Relaxed structures from a DFT study of cyclo[C(CH3)(SiCl)CHCHCHCH] adsorbed on Si-terminated PtSi(011) (axes b < a < c)

They can include metastable forms and reference structures, such as a clean host or a free molecule. Learned potentials proposed many of the starting structures, and made any amorphous part.

A slab (C6ClH7Pt48Si49), relaxed in rev-vdW-DF2 with the first 48 atoms held:
111
Lattice="13.2958 0 0 -5.9615 11.8844 0 0 0 25" pbc="T T F"
Si 6.135 1.099 6
Si 12.101 1.52 6
Si 1.321 4.07 6
Si 7.286 4.491 6
Si -3.494 7.041 6
Si 2.472 7.462 6
Si 4.988 10.012 6
Si -2.342 10.433 6
Pt 3.877 0.831 6.859
Pt 8.06 2.352 6.859
Pt -0.938 3.802 6.859
Pt 3.245 5.323 6.859
Pt 7.544 6.773 6.859
Pt -1.569 8.294 6.859
Pt 2.729 9.744 6.859
Pt 6.912 11.265 6.859
Pt 10.164 0.376 7.21
Pt 1.167 1.826 7.21
Pt 5.35 3.347 7.21
Pt 9.648 4.797 7.21
Pt 0.535 6.318 7.21
Pt 4.834 7.768 7.21
Pt -4.279 9.289 7.21
Pt 0.019 10.739 7.21
Si 7.906 0.108 8.069
Si 10.422 2.658 8.069
Si 3.091 3.079 8.069
Si 5.607 5.629 8.069
Si -1.723 6.051 8.069
Si 0.793 8.601 8.069
Si 6.758 9.022 8.069
Si -4.021 11.572 8.069
Si 4.608 0.151 9.099
Si 7.124 2.701 9.099
Si -0.206 3.122 9.099
Si 2.31 5.672 9.099
Si 8.275 6.093 9.099
Si -2.505 8.643 9.099
Si 3.461 9.065 9.099
Si 5.977 11.615 9.099
Pt 0.567 0.984 9.958
Pt 4.866 2.433 9.958
Pt 9.049 3.955 9.958
Pt 0.051 5.405 9.958
Pt 4.234 6.926 9.958
Pt 8.533 8.376 9.958
Pt -0.58 9.897 9.958
Pt 3.719 11.347 9.958
Pt 1.535 7.892 10.248
Pt 6.946 0.483 10.332
Pt 11.157 1.972 10.272
Pt 2.142 3.451 10.278
Pt 6.364 4.929 10.264
Pt -2.673 6.418 10.281
Pt 5.819 9.375 10.256
Pt -3.268 10.869 10.253
Si 1.747 10.201 10.997
Si 2.832 1.294 11.084
Si -1.962 4.271 11.127
Si 4.132 4.629 11.112
Si 6.531 7.226 11.122
Si 7.803 10.55 11.125
Si 8.92 1.679 11.238
Si -0.688 7.57 11.161
Si 5.565 1.652 12.194
Si 4.462 10.541 12.225
Si -0.398 1.228 12.283
Si 8.09 4.142 12.331
Si 0.712 4.657 12.309
Si 3.249 7.16 12.271
Si 9.234 7.567 12.303
Si -1.607 10.107 12.277
Pt 10.576 0.972 13.047
Pt 5.779 3.905 13.037
Pt 5.244 8.364 13.019
Pt 0.354 11.345 13.043
Pt 1.549 2.458 13.056
Pt 10.05 5.388 13.065
Pt 0.907 6.966 13.09
Pt 2.449 9.363 13.068
Pt -3.897 9.876 13.06
Pt 3.565 0.429 13.161
Pt -1.215 3.402 13.219
Pt 3.036 4.91 13.201
Pt 7.268 6.334 13.2
Pt 6.724 10.816 13.219
Pt -1.758 7.875 13.297
Pt 7.841 1.84 13.584
Si 3.814 2.752 13.982
Si 2.908 11.533 14.101
Si 1.308 0.174 14.202
Si 9.83 3.15 14.216
Si -0.961 5.699 14.211
Si 4.996 6.129 14.184
Si 7.494 8.632 14.171
Si 0.231 9.159 14.195
Si 6.455 0.576 15.158
C 2.713 11.036 15.968
C 0.687 9.62 16.069
H 4.079 9.219 16.212
C 3.054 9.59 16.181
Cl 5.007 1.597 16.342
C 1.947 8.825 16.269
C 1.188 11.095 16.327
H 1.95 7.737 16.365
H 3.299 11.744 16.578
H -0.141 9.349 16.743
C 1.026 11.419 17.82
H 7.379 0.536 18.057
H -0.031 11.391 18.119
H 1.578 10.681 18.423

A slab (C6ClH7Pt48Si49), relaxed in rev-vdW-DF2 with the first 48 atoms held:
111
Lattice="13.2958 0 0 -5.9615 11.8844 0 0 0 25" pbc="T T F"
Si 6.135 1.099 6
Si 12.101 1.52 6
Si 1.321 4.07 6
Si 7.286 4.491 6
Si -3.494 7.041 6
Si 2.472 7.462 6
Si 4.988 10.012 6
Si -2.342 10.433 6
Pt 3.877 0.831 6.859
Pt 8.06 2.352 6.859
Pt -0.938 3.802 6.859
Pt 3.245 5.323 6.859
Pt 7.544 6.773 6.859
Pt -1.569 8.294 6.859
Pt 2.729 9.744 6.859
Pt 6.912 11.265 6.859
Pt 10.164 0.376 7.21
Pt 1.167 1.826 7.21
Pt 5.35 3.347 7.21
Pt 9.648 4.797 7.21
Pt 0.535 6.318 7.21
Pt 4.834 7.768 7.21
Pt -4.279 9.289 7.21
Pt 0.019 10.739 7.21
Si 7.906 0.108 8.069
Si 10.422 2.658 8.069
Si 3.091 3.079 8.069
Si 5.607 5.629 8.069
Si -1.723 6.051 8.069
Si 0.793 8.601 8.069
Si 6.758 9.022 8.069
Si -4.021 11.572 8.069
Si 4.608 0.151 9.099
Si 7.124 2.701 9.099
Si -0.206 3.122 9.099
Si 2.31 5.672 9.099
Si 8.275 6.093 9.099
Si -2.505 8.643 9.099
Si 3.461 9.065 9.099
Si 5.977 11.615 9.099
Pt 0.567 0.984 9.958
Pt 4.866 2.433 9.958
Pt 9.049 3.955 9.958
Pt 0.051 5.405 9.958
Pt 4.234 6.926 9.958
Pt 8.533 8.376 9.958
Pt -0.58 9.897 9.958
Pt 3.719 11.347 9.958
Pt -2.665 6.417 10.242
Pt 5.811 9.371 10.24
Pt 6.953 0.456 10.26
Pt 11.185 1.972 10.294
Pt 2.119 3.438 10.266
Pt 6.374 4.988 10.251
Pt 1.552 7.904 10.254
Pt -3.28 10.883 10.274
Si 2.814 1.299 11.131
Si 8.959 1.606 11.134
Si -1.939 4.271 11.128
Si 4.055 4.695 11.052
Si -0.68 7.589 11.117
Si 1.7 10.194 11.115
Si 7.769 10.568 11.121
Si 6.504 7.252 11.255
Si 8.02 4.161 12.173
Si -0.478 1.287 12.314
Si 5.492 1.506 12.265
Si 0.682 4.61 12.321
Si 9.115 7.599 12.275
Si -1.631 10.128 12.291
Si 4.366 10.605 12.31
Si 3.287 7.155 12.398
Pt 5.684 3.819 12.703
Pt 9.95 5.441 12.906
Pt 0.898 6.928 13.025
Pt 5.221 8.451 13.019
Pt 0.377 11.284 13.035
Pt 1.509 2.447 13.113
Pt -3.972 9.878 13.056
Pt 3.515 0.413 13.232
Pt 10.496 1.001 13.155
Pt 7.811 1.863 13.184
Pt 3.018 4.894 13.206
Pt -1.838 7.847 13.177
Pt 2.417 9.334 13.203
Pt 6.679 10.901 13.217
Pt -1.319 3.462 13.289
Pt 7.192 6.253 13.527
Si 3.831 2.763 14.084
Si -1.051 5.734 14.141
Si 7.401 8.663 14.116
Si 1.256 0.214 14.21
Si 9.633 3.247 14.18
Si 0.123 9.05 14.177
Si 2.656 11.596 14.188
Si 5.116 5.4 14.429
Si 8.153 4.872 15.321
C 4.573 2.965 15.873
H 5.505 0.901 16.048
C 5.663 1.979 16.126
C 5.269 4.359 16.067
C 6.838 2.568 16.409
C 6.746 4.061 16.497
H 7.765 2.033 16.625
H 3.716 2.827 16.558
Cl 9.419 6.001 16.579
H 4.758 4.92 16.866
C 6.986 4.532 17.947
H 6.909 5.625 18.035
H 7.978 4.234 18.314
H 6.226 4.07 18.598

A slab (C6ClH7Pt48Si49), relaxed in rev-vdW-DF2 with the first 48 atoms held:
111
Lattice="13.2958 0 0 -5.9615 11.8844 0 0 0 25" pbc="T T F"
Si 6.135 1.099 6
Si 12.101 1.52 6
Si 1.321 4.07 6
Si 7.286 4.491 6
Si -3.494 7.041 6
Si 2.472 7.462 6
Si 4.988 10.012 6
Si -2.342 10.433 6
Pt 3.877 0.831 6.859
Pt 8.06 2.352 6.859
Pt -0.938 3.802 6.859
Pt 3.245 5.323 6.859
Pt 7.544 6.773 6.859
Pt -1.569 8.294 6.859
Pt 2.729 9.744 6.859
Pt 6.912 11.265 6.859
Pt 10.164 0.376 7.21
Pt 1.167 1.826 7.21
Pt 5.35 3.347 7.21
Pt 9.648 4.797 7.21
Pt 0.535 6.318 7.21
Pt 4.834 7.768 7.21
Pt -4.279 9.289 7.21
Pt 0.019 10.739 7.21
Si 7.906 0.108 8.069
Si 10.422 2.658 8.069
Si 3.091 3.079 8.069
Si 5.607 5.629 8.069
Si -1.723 6.051 8.069
Si 0.793 8.601 8.069
Si 6.758 9.022 8.069
Si -4.021 11.572 8.069
Si 4.608 0.151 9.099
Si 7.124 2.701 9.099
Si -0.206 3.122 9.099
Si 2.31 5.672 9.099
Si 8.275 6.093 9.099
Si -2.505 8.643 9.099
Si 3.461 9.065 9.099
Si 5.977 11.615 9.099
Pt 0.567 0.984 9.958
Pt 4.866 2.433 9.958
Pt 9.049 3.955 9.958
Pt 0.051 5.405 9.958
Pt 4.234 6.926 9.958
Pt 8.533 8.376 9.958
Pt -0.58 9.897 9.958
Pt 3.719 11.347 9.958
Pt 6.956 0.471 10.248
Pt -3.272 10.866 10.247
Pt 11.177 1.972 10.277
Pt 2.124 3.442 10.27
Pt 6.354 4.936 10.298
Pt -2.664 6.401 10.265
Pt 1.546 7.913 10.256
Pt 5.8 9.385 10.258
Si 2.899 1.29 11.014
Si 8.935 1.652 11.137
Si 4.123 4.619 11.129
Si 6.501 7.25 11.13
Si -0.699 7.6 11.101
Si 1.693 10.217 11.118
Si 7.781 10.557 11.099
Si -1.969 4.248 11.234
Si 0.689 4.675 12.227
Si -0.497 1.275 12.287
Si 5.542 1.674 12.308
Si 8 4.21 12.303
Si 3.229 7.211 12.287
Si 9.155 7.597 12.28
Si -1.569 10.143 12.268
Si 4.363 10.595 12.295
Pt 1.542 2.511 12.981
Pt 9.996 5.422 13.01
Pt 0.876 6.963 13.014
Pt 5.201 8.415 13.041
Pt -3.932 9.901 13.04
Pt 0.403 11.368 13.021
Pt 3.583 0.437 13.096
Pt 10.519 1.024 13.065
Pt 7.83 1.937 13.227
Pt 5.662 3.937 13.162
Pt 3.012 4.944 13.2
Pt 7.203 6.373 13.218
Pt -1.83 7.908 13.184
Pt 2.412 9.356 13.205
Pt 6.68 10.847 13.187
Pt -1.226 3.445 13.58
Si 1.321 0.189 14.025
Si -1.055 5.817 14.098
Si 3.704 2.719 14.169
Si 4.933 6.165 14.193
Si 7.468 8.683 14.151
Si 0.139 9.14 14.22
Si 2.651 11.649 14.171
Si 9.73 3.2 14.262
Si 0.627 3.182 15.132
C 1.505 0.515 15.921
C 3.228 2.281 16.043
Cl 1.033 5.027 16.164
C -3.094 11.834 16.228
C 3.803 0.92 16.3
C 1.674 2.022 16.275
H -2.897 10.764 16.314
H 0.679 0.045 16.479
H 4.869 0.748 16.462
H 3.605 3.075 16.708
C 1.345 2.217 17.766
H 0.279 2.016 17.957
H 1.567 3.238 18.1
H 1.939 1.515 18.373

A slab (C6ClH7Pt48Si49), relaxed in rev-vdW-DF2 with the first 48 atoms held:
111
Lattice="13.2958 0 0 -5.9615 11.8844 0 0 0 25" pbc="T T F"
Si 6.135 1.099 6
Si 12.101 1.52 6
Si 1.321 4.07 6
Si 7.286 4.491 6
Si -3.494 7.041 6
Si 2.472 7.462 6
Si 4.988 10.012 6
Si -2.342 10.433 6
Pt 3.877 0.831 6.859
Pt 8.06 2.352 6.859
Pt -0.938 3.802 6.859
Pt 3.245 5.323 6.859
Pt 7.544 6.773 6.859
Pt -1.569 8.294 6.859
Pt 2.729 9.744 6.859
Pt 6.912 11.265 6.859
Pt 10.164 0.376 7.21
Pt 1.167 1.826 7.21
Pt 5.35 3.347 7.21
Pt 9.648 4.797 7.21
Pt 0.535 6.318 7.21
Pt 4.834 7.768 7.21
Pt -4.279 9.289 7.21
Pt 0.019 10.739 7.21
Si 7.906 0.108 8.069
Si 10.422 2.658 8.069
Si 3.091 3.079 8.069
Si 5.607 5.629 8.069
Si -1.723 6.051 8.069
Si 0.793 8.601 8.069
Si 6.758 9.022 8.069
Si -4.021 11.572 8.069
Si 4.608 0.151 9.099
Si 7.124 2.701 9.099
Si -0.206 3.122 9.099
Si 2.31 5.672 9.099
Si 8.275 6.093 9.099
Si -2.505 8.643 9.099
Si 3.461 9.065 9.099
Si 5.977 11.615 9.099
Pt 0.567 0.984 9.958
Pt 4.866 2.433 9.958
Pt 9.049 3.955 9.958
Pt 0.051 5.405 9.958
Pt 4.234 6.926 9.958
Pt 8.533 8.376 9.958
Pt -0.58 9.897 9.958
Pt 3.719 11.347 9.958
Pt 11.213 1.99 10.232
Pt 6.941 0.445 10.266
Pt 2.135 3.441 10.253
Pt 6.353 4.94 10.254
Pt -2.693 6.42 10.291
Pt 1.542 7.91 10.302
Pt 5.799 9.378 10.264
Pt -3.265 10.883 10.266
Si 8.928 1.66 10.974
Si 2.848 1.296 11.118
Si -1.948 4.291 11.102
Si 4.111 4.622 11.111
Si 6.503 7.238 11.125
Si 7.807 10.527 11.118
Si -0.69 7.581 11.154
Si 1.685 10.201 11.197
Si -0.397 1.142 12.259
Si 5.47 1.618 12.268
Si 8.02 4.198 12.271
Si 0.674 4.613 12.296
Si 3.174 7.197 12.321
Si 9.223 7.538 12.289
Si -1.538 10.118 12.314
Si 4.365 10.486 12.319
Pt 10.512 0.929 12.795
Pt 7.767 1.893 13.005
Pt 1.548 2.401 12.991
Pt 5.684 3.952 13.013
Pt -3.876 9.851 13.036
Pt 10.02 5.318 13.108
Pt 0.87 6.882 13.15
Pt 5.199 8.334 13.072
Pt 3.572 0.399 13.209
Pt -1.226 3.272 13.181
Pt 2.986 4.876 13.191
Pt 7.248 6.356 13.198
Pt 6.693 10.755 13.191
Pt 0.408 11.321 13.158
Pt -1.791 7.829 13.264
Pt 2.443 9.39 13.345
Si 9.75 2.972 14.004
Si 1.3 0.116 14.162
Si 3.786 2.715 14.151
Si 4.943 6.081 14.152
Si 7.51 8.633 14.184
Si 0.136 9.089 14.206
Si 2.746 11.883 14.206
Si -1.098 5.695 14.299
Si -0.996 3.643 15.538
C 9.592 2.401 15.829
C 9.319 0.836 15.927
H 8.764 2.963 16.288
C 10.621 0.318 16.445
H 8.494 0.628 16.635
C 10.935 2.678 16.593
Cl 0.776 3.438 16.625
H 4.857 11.135 16.567
C 11.492 1.285 16.776
H 12.484 1.108 17.194
H 10.27 4.389 17.789
C 10.714 3.393 17.939
H -1.635 3.518 18.484
H 10.035 2.799 18.571

A slab (C6ClH7Pt48Si49), relaxed in rev-vdW-DF2 with the first 48 atoms held:
111
Lattice="13.2958 0 0 -5.9615 11.8844 0 0 0 25" pbc="T T F"
Si 6.135 1.099 6
Si 12.101 1.52 6
Si 1.321 4.07 6
Si 7.286 4.491 6
Si -3.494 7.041 6
Si 2.472 7.462 6
Si 4.988 10.012 6
Si -2.342 10.433 6
Pt 3.877 0.831 6.859
Pt 8.06 2.352 6.859
Pt -0.938 3.802 6.859
Pt 3.245 5.323 6.859
Pt 7.544 6.773 6.859
Pt -1.569 8.294 6.859
Pt 2.729 9.744 6.859
Pt 6.912 11.265 6.859
Pt 10.164 0.376 7.21
Pt 1.167 1.826 7.21
Pt 5.35 3.347 7.21
Pt 9.648 4.797 7.21
Pt 0.535 6.318 7.21
Pt 4.834 7.768 7.21
Pt -4.279 9.289 7.21
Pt 0.019 10.739 7.21
Si 7.906 0.108 8.069
Si 10.422 2.658 8.069
Si 3.091 3.079 8.069
Si 5.607 5.629 8.069
Si -1.723 6.051 8.069
Si 0.793 8.601 8.069
Si 6.758 9.022 8.069
Si -4.021 11.572 8.069
Si 4.608 0.151 9.099
Si 7.124 2.701 9.099
Si -0.206 3.122 9.099
Si 2.31 5.672 9.099
Si 8.275 6.093 9.099
Si -2.505 8.643 9.099
Si 3.461 9.065 9.099
Si 5.977 11.615 9.099
Pt 0.567 0.984 9.958
Pt 4.866 2.433 9.958
Pt 9.049 3.955 9.958
Pt 0.051 5.405 9.958
Pt 4.234 6.926 9.958
Pt 8.533 8.376 9.958
Pt -0.58 9.897 9.958
Pt 3.719 11.347 9.958
Pt 6.4 4.945 10.236
Pt 6.949 0.464 10.255
Pt 11.177 1.963 10.255
Pt 2.113 3.418 10.302
Pt -2.683 6.419 10.267
Pt 1.539 7.917 10.261
Pt 5.796 9.374 10.297
Pt -3.279 10.876 10.283
Si 4.131 4.636 10.972
Si 2.876 1.281 11.099
Si 8.952 1.627 11.112
Si -1.992 4.272 11.103
Si -0.7 7.595 11.116
Si 1.708 10.209 11.127
Si 6.505 7.245 11.162
Si 7.784 10.549 11.153
Si 0.618 4.662 12.249
Si -0.412 1.215 12.317
Si 5.548 1.591 12.277
Si 8.065 4.198 12.271
Si 3.236 7.196 12.3
Si 9.149 7.605 12.309
Si -1.599 10.154 12.278
Si 4.433 10.515 12.324
Pt 5.723 3.926 12.858
Pt 10.555 0.961 13.04
Pt 2.96 4.902 12.964
Pt 0.879 6.957 13.02
Pt 0.401 11.321 13.046
Pt 1.503 2.54 13.127
Pt 9.987 5.43 13.06
Pt -3.909 9.891 13.133
Pt 3.575 0.463 13.222
Pt 7.85 1.883 13.186
Pt -1.293 3.418 13.182
Pt -1.827 7.87 13.196
Pt 5.166 8.313 13.21
Pt 2.438 9.346 13.226
Pt 7.199 6.367 13.263
Pt 6.722 10.826 13.286
Si 3.861 2.832 14.007
Si 9.746 3.141 14.169
Si -1.036 5.73 14.169
Si 4.922 5.801 14.192
Si 7.478 8.633 14.194
Si 0.135 9.079 14.171
Si 2.694 11.63 14.162
Si 1.391 0.126 14.298
Si 1.284 2.173 15.481
C 3.994 3.415 15.828
C 4.29 4.976 15.912
H 4.8 2.843 16.315
C 2.977 5.521 16.383
Cl -0.508 2.436 16.53
C 2.625 3.171 16.548
H 2.791 6.594 16.479
H 5.099 5.185 16.639
C 2.084 4.57 16.7
H 1.08 4.766 17.082
H 3.222 1.457 17.778
C 2.787 2.46 17.907
H 1.821 2.355 18.422
H 3.455 3.049 18.555
